Relaxed surfaces of PbCrBO4 (Pnma)

Miller indices refer to the conventional cell with roughly a = 7.0 Å, b = 5.9 Å, c = 8.1 Å. A slab's termination, or an adsorbate's site, needn't be the most stable one. Unless it was free, the lattice is the bulk crystal's, which may come from another functional.

A (101) slab (16 B, 16 Cr, 64 O and 16 Pb atoms), relaxed in r2SCAN+rVV10:
112
Lattice="11.845 0 0 5.9225 10.693 0 0 0 27.4921" pbc="T T F"
O 4.448 7.33 8.223
O 10.358 7.33 8.223
Pb 7.403 6.994 8.577
Pb 13.326 6.994 8.578
B 4.444 6.116 8.704
B 10.362 6.116 8.704
O 3.235 5.41 9.025
O 5.65 5.405 9.026
O 9.156 5.405 9.026
O 11.571 5.41 9.025
Pb 4.441 2.6 9.271
Pb 10.365 2.6 9.271
O 4.441 0.205 9.65
O 10.365 0.205 9.65
O 2.672 1.841 10.669
O 6.212 1.84 10.667
O 8.594 1.84 10.667
O 12.134 1.841 10.669
B 1.481 2.526 10.677
B 7.403 2.525 10.676
O 7.403 3.898 10.654
O 13.326 3.898 10.651
O 7.403 6.49 10.819
O 13.326 6.49 10.819
Cr 2.962 5.231 10.942
Cr 5.922 5.231 10.942
Cr 8.884 5.231 10.942
Cr 11.844 5.231 10.942
Cr 9.044 10.634 10.943
Cr 11.685 10.634 10.942
Cr 14.967 10.634 10.942
Cr 17.607 10.634 10.943
B 4.442 7.969 11.041
B 10.364 7.969 11.041
O 5.627 8.678 11.041
O 9.179 8.678 11.041
O 11.549 8.677 11.039
O 15.102 8.677 11.039
O 4.442 3.978 11.116
O 10.364 3.978 11.116
O 4.442 6.601 11.256
O 10.364 6.601 11.256
O 7.403 10.361 11.936
O 13.326 10.361 11.934
O 4.443 0.211 12.338
O 10.364 0.211 12.338
Pb 7.403 8.09 12.475
Pb 13.326 8.091 12.475
O 6.2 4.921 12.937
O 8.607 4.921 12.937
O 12.122 4.92 12.936
O 14.529 4.92 12.936
Pb 4.442 3.37 13.302
Pb 10.364 3.37 13.302
B 7.403 4.717 13.543
B 13.326 4.717 13.542
B 10.365 10.397 13.649
B 16.286 10.397 13.649
Pb 1.481 1.038 13.876
Pb 7.403 1.037 13.875
O 5.646 10.184 14.25
O 9.161 10.184 14.25
O 11.569 10.183 14.25
O 15.082 10.183 14.25
Pb 4.442 7.051 14.701
Pb 10.364 7.051 14.701
O 7.403 4.227 14.864
O 13.326 4.227 14.864
O 4.442 4.776 15.199
O 10.364 4.776 15.199
O 7.403 8.524 15.938
O 13.326 8.524 15.938
O 1.481 0.426 16.07
O 7.403 0.426 16.071
O 6.216 6.447 16.129
O 8.59 6.447 16.129
O 12.138 6.446 16.13
O 14.513 6.446 16.13
B 7.403 7.153 16.136
B 13.326 7.152 16.136
Cr 2.84 4.491 16.22
Cr 6.044 4.492 16.221
Cr 8.762 4.492 16.221
Cr 11.967 4.491 16.22
Cr 5.909 9.887 16.249
Cr 8.897 9.887 16.249
Cr 11.832 9.886 16.249
Cr 14.82 9.886 16.249
O 10.364 8.607 16.383
O 16.287 8.607 16.383
O 4.442 0.532 16.532
O 10.364 0.532 16.532
B 4.442 1.901 16.491
B 10.364 1.901 16.491
O 3.254 2.587 16.487
O 5.629 2.587 16.489
O 9.177 2.587 16.489
O 11.552 2.587 16.487
O 7.403 4.23 17.475
O 13.326 4.23 17.475
Pb 1.481 1.85 17.889
Pb 7.403 1.851 17.89
O 6.193 9.721 18.163
O 8.613 9.721 18.163
O 12.116 9.719 18.163
O 14.535 9.719 18.163
B 7.403 9.017 18.488
B 13.326 9.015 18.489
Pb 10.364 8.137 18.631
Pb 16.287 8.137 18.631
O 7.403 7.809 18.983
O 13.326 7.807 18.984

A (101) slab (24 B, 24 Cr, 96 O and 24 Pb atoms), relaxed in r2SCAN+rVV10 with the first 72 atoms held:
168
Lattice="11.845 0 0 5.9225 10.693 0 0 0 30.1359" pbc="T T F"
O 6.208 9.419 11.713
O 8.599 9.419 11.713
O 12.13 9.419 11.713
O 14.521 9.419 11.713
Pb 4.442 7.853 12.025
Pb 10.364 7.853 12.025
B 7.403 9.224 12.366
B 13.326 9.224 12.366
B 4.442 4.289 12.49
B 10.364 4.289 12.49
Pb 7.403 5.656 12.831
Pb 13.326 5.656 12.831
O 3.247 4.092 13.142
O 5.637 4.092 13.142
O 9.169 4.092 13.142
O 11.559 4.092 13.142
Pb 4.442 0.84 13.446
Pb 10.364 0.84 13.446
O 7.403 8.801 13.686
O 13.326 8.801 13.686
O 10.364 9.279 13.853
O 16.287 9.279 13.853
O 1.481 2.331 14.644
O 7.403 2.331 14.644
O 0.285 0.285 14.944
O 2.676 0.285 14.944
O 6.208 0.285 14.944
O 8.599 0.285 14.944
B 1.481 0.961 14.855
B 7.403 0.961 14.855
O 7.403 4.884 14.996
O 13.326 4.884 14.996
O 4.442 2.421 15.143
O 10.364 2.421 15.143
Cr 2.968 3.662 15.068
Cr 5.916 3.662 15.068
Cr 8.89 3.662 15.068
Cr 11.839 3.662 15.068
Cr 5.916 9.01 15.067
Cr 8.89 9.01 15.067
Cr 11.839 9.01 15.067
Cr 14.813 9.01 15.067
O 5.637 7.04 15.189
O 9.169 7.04 15.189
O 11.559 7.04 15.189
O 15.092 7.04 15.189
B 4.442 6.365 15.28
B 10.364 6.365 15.28
O 4.442 4.997 15.494
O 10.364 4.997 15.494
O 7.403 8.746 16.263
O 13.326 8.746 16.263
O 10.364 9.22 16.453
O 16.287 9.22 16.453
Pb 7.403 6.487 16.683
Pb 13.326 6.487 16.683
O 2.676 3.23 16.992
O 6.208 3.23 16.992
O 8.599 3.23 16.992
O 12.13 3.23 16.992
Pb 4.442 1.664 17.305
Pb 10.364 1.664 17.305
B 7.403 3.036 17.646
B 13.326 3.036 17.646
B 10.364 8.793 17.769
B 16.287 8.793 17.769
Pb 7.403 10.16 18.111
Pb 13.326 10.16 18.111
O 5.637 8.597 18.422
O 9.169 8.597 18.422
O 11.559 8.597 18.422
O 15.092 8.597 18.422
B 10.364 10.288 7.705
B 16.287 10.288 7.705
O 5.702 10.287 7.771
O 9.105 10.287 7.771
O 11.624 10.287 7.771
O 15.027 10.287 7.771
Pb 1.481 1.987 8.038
Pb 7.403 1.987 8.038
Pb 4.442 6.932 8.157
Pb 10.364 6.932 8.157
O 7.403 4.156 8.542
O 13.326 4.156 8.542
O 4.442 4.76 8.551
O 10.364 4.76 8.551
O 7.403 8.544 9.39
O 13.326 8.544 9.39
B 7.403 7.162 9.571
B 13.326 7.162 9.571
O 6.21 6.493 9.667
O 8.596 6.493 9.667
O 12.132 6.494 9.667
O 14.519 6.494 9.667
O 1.481 0.442 9.819
O 7.403 0.442 9.819
Cr 2.954 4.512 9.755
Cr 5.929 4.512 9.755
Cr 8.877 4.512 9.755
Cr 11.852 4.512 9.755
O 10.364 8.646 9.827
O 16.287 8.646 9.827
Cr 5.962 9.856 9.81
Cr 8.845 9.856 9.81
Cr 11.884 9.856 9.81
Cr 14.767 9.856 9.81
O 3.239 2.514 9.88
O 5.644 2.514 9.879
O 9.162 2.514 9.879
O 11.567 2.514 9.88
B 4.442 1.85 9.961
B 10.364 1.85 9.961
O 4.442 0.481 10.151
O 10.364 0.481 10.151
O 7.403 4.241 11.044
O 13.326 4.241 11.044
O 4.442 4.723 11.189
O 10.364 4.723 11.189
Pb 1.481 2.076 11.57
Pb 7.403 2.076 11.57
Pb 4.442 5.25 18.566
Pb 10.364 5.25 18.566
O 1.481 2.604 18.948
O 7.403 2.604 18.948
O 4.442 3.09 19.084
O 10.364 3.09 19.084
O 7.403 6.843 19.99
O 13.326 6.843 19.99
B 7.403 5.472 20.177
B 13.326 5.472 20.178
O 2.683 4.807 20.258
O 6.201 4.807 20.258
O 8.606 4.807 20.258
O 12.123 4.807 20.258
O 4.442 6.86 20.32
O 10.364 6.86 20.32
Cr 5.868 8.158 20.326
Cr 8.938 8.158 20.326
Cr 11.791 8.158 20.326
Cr 14.861 8.158 20.326
O 7.403 9.353 20.311
O 13.326 9.353 20.311
Cr 2.976 2.81 20.377
Cr 5.908 2.81 20.377
Cr 8.899 2.81 20.377
Cr 11.83 2.81 20.377
O 3.248 0.829 20.461
O 5.636 0.829 20.461
O 9.17 0.829 20.461
O 11.558 0.829 20.461
B 4.442 0.165 20.561
B 10.364 0.165 20.561
O 10.364 9.48 20.752
O 16.287 9.48 20.752
O 1.481 2.565 21.567
O 7.403 2.565 21.567
O 4.442 3.168 21.601
O 10.364 3.168 21.601
Pb 1.481 0.392 21.971
Pb 7.403 0.392 21.971
Pb 4.442 5.33 22.104
Pb 10.364 5.33 22.104
O 6.143 7.736 22.362
B 7.403 7.735 22.423
O 8.664 7.736 22.362
O 12.065 7.735 22.362
B 13.326 7.734 22.423
O 14.586 7.735 22.362
